Relaxed crystal structures

K2LiCoBr6 (P-3m1), relaxed in r2SCAN+rVV10:
{"group": "P-3m1", "cell": {"a": 7.103, "c": 6.262}, "sites": [["K", "2d", "1/3", "2/3", 0.2928], ["Li", "1a", 0, 0, 0], ["Co", "1b", 0, 0, 0.5], ["Br", "6i", 0.1606, 0.8394, 0.7236]]}

K2PdBr6 (Fm-3m), relaxed in r2SCAN+rVV10:
{"group": "Fm-3m", "cell": {"a": 10.183}, "sites": [["K", "8c", 0.25, 0.25, 0.25], ["Pd", "4a", 0, 0, 0], ["Br", "24e", 0.2432, 0, 0]]}

K2SnBr6 (P21/c), relaxed in r2SCAN+rVV10:
{"group": "P2_1/n", "cell": {"a": 7.327, "b": 7.506, "c": 10.461, "beta": 90.53}, "sites": [["Sn", "2a", 0, 0, 0], ["K", "4e", -0.019, 0.4378, 0.2514], ["Br", "4e", 0.068, 0.002, 0.2459], ["Br", "4e", 0.1992, 0.2877, -0.0294], ["Br", "4e", 0.2889, -0.2003, -0.036]]}

KPd2Br5 (C2/c), relaxed in r2SCAN+rVV10:
{"group": "C2/c", "cell": {"a": 9.327, "b": 13.351, "c": 8.091, "beta": 116.86}, "sites": [["K", "4e", 0, 0.3633, 0.25], ["Pd", "4a", 0, 0, 0], ["Pd", "4c", 0.25, 0.25, 0], ["Br", "4e", 0, 0.1019, 0.25], ["Br", "8f", 0.2667, 0.0674, 0.0546], ["Br", "8f", 0.156, 0.2235, 0.6673]]}

K2CuRhBr6 (Fm-3m), relaxed in r2SCAN+rVV10:
{"group": "Fm-3m", "cell": {"a": 10.188}, "sites": [["K", "8c", 0.25, 0.25, 0.25], ["Rh", "4a", 0, 0, 0], ["Cu", "4b", 0.5, 0.5, 0.5], ["Br", "24e", 0.2467, 0, 0]]}

K2LiCoBr6 (Fm-3m), relaxed in r2SCAN+rVV10:
{"group": "Fm-3m", "cell": {"a": 10.167}, "sites": [["K", "8c", 0.25, 0.25, 0.25], ["Co", "4a", 0, 0, 0], ["Li", "4b", 0.5, 0.5, 0.5], ["Br", "24e", 0.2372, 0, 0]]}

K2NiBr6 (Fm-3m), relaxed in r2SCAN+rVV10:
{"group": "Fm-3m", "cell": {"a": 10.014}, "sites": [["K", "8c", 0.25, 0.25, 0.25], ["Ni", "4a", 0, 0, 0], ["Br", "24e", 0.2386, 0, 0]]}

KAuBr4 (P21/c), relaxed in r2SCAN+rVV10:
{"group": "P2_1/a", "cell": {"a": 10.128, "b": 5.939, "c": 7.285, "beta": 121.51}, "sites": [["Au", "2a", 0, 0, 0], ["K", "2d", 0, 0.5, 0.5], ["Br", "4e", 0.1697, 0.3143, 0.0331], ["Br", "4e", 0.125, -0.0128, 0.3911]]}

KAuBr4 (P21/c), relaxed in r2SCAN:
{"group": "P2_1/a", "cell": {"a": 10.314, "b": 6.08, "c": 7.377, "beta": 121.21}, "sites": [["Au", "2a", 0, 0, 0], ["K", "2d", 0, 0.5, 0.5], ["Br", "4e", 0.1684, 0.3037, 0.0316], ["Br", "4e", 0.1248, -0.0156, 0.3861]]}

KAgBr4 (P21/c), relaxed in r2SCAN+rVV10:
{"group": "P2_1/a", "cell": {"a": 9.932, "b": 5.858, "c": 7.28, "beta": 119.67}, "sites": [["Ag", "2a", 0, 0, 0], ["K", "2d", 0, 0.5, 0.5], ["Br", "4e", 0.1714, 0.3249, 0.028], ["Br", "4e", 0.1249, -0.0132, 0.387]]}

KCuBr4 (P21/c), relaxed in r2SCAN+rVV10:
{"group": "P2_1/a", "cell": {"a": 9.789, "b": 5.897, "c": 7.089, "beta": 120.74}, "sites": [["Cu", "2a", 0, 0, 0], ["K", "2d", 0, 0.5, 0.5], ["Br", "4e", 0.1696, 0.2997, 0.0376], ["Br", "4e", 0.1197, -0.019, 0.377]]}

KAuBr3Cl (P-1), relaxed in r2SCAN+rVV10:
{"group": "P-1", "cell": {"a": 10.093, "b": 5.793, "c": 7.168, "alpha": 91.24, "beta": 121.52, "gamma": 89.64}, "sites": [["Au", "1a", 0, 0, 0], ["Au", "1e", 0.5, 0.5, 0], ["K", "1g", 0, 0.5, 0.5], ["K", "1f", 0.5, 0, 0.5], ["Br", "2i", 0.1702, 0.322, 0.0359], ["Br", "2i", 0.6705, 0.1776, 0.034], ["Br", "2i", 0.1342, -0.0173, 0.3984], ["Cl", "2i", 0.6125, 0.5113, 0.3741]]}

KAuBr4 (C2/c), relaxed in r2SCAN+rVV10:
{"group": "C2/c", "cell": {"a": 12.656, "b": 5.929, "c": 14.621, "beta": 137.08}, "sites": [["Au", "4a", 0, 0, 0], ["K", "4e", 0, 0.5101, 0.25], ["Br", "8f", 0.1682, 0.3147, 0.1541], ["Br", "8f", 0.1246, -0.0025, -0.0708]]}

KPd2Br5 (Fdd2), relaxed in r2SCAN+rVV10:
{"group": "Fdd2", "cell": {"a": 22.567, "b": 7.478, "c": 11.122}, "sites": [["K", "8a", 0, 0, 0.475], ["Pd", "16b", 0.0756, 0.0089, 0.7763], ["Br", "8a", 0, 0, -0.0648], ["Br", "16b", 0.112, 0.3023, 0.8473], ["Br", "16b", 0.0459, 0.7139, 0.7073]]}

KPd2Br4Cl (Cc), relaxed in r2SCAN+rVV10:
{"group": "Cc", "cell": {"a": 11.004, "b": 7.417, "c": 12.296, "beta": 115.75}, "sites": [["K", "4a", 0.475, 0.8513, 0], ["Pd", "4a", 0.7018, 0.8856, 0.843], ["Pd", "4a", 0.8497, 0.8629, 0.1497], ["Br", "4a", 0.9365, 0.8713, -0.0027], ["Cl", "4a", 0.7394, 0.1688, 0.7743], ["Br", "4a", 0.958, 0.5665, 0.2239], ["Br", "4a", 0.6622, 0.5853, 0.8982], ["Br", "4a", 0.7492, 0.1585, 0.0869]]}
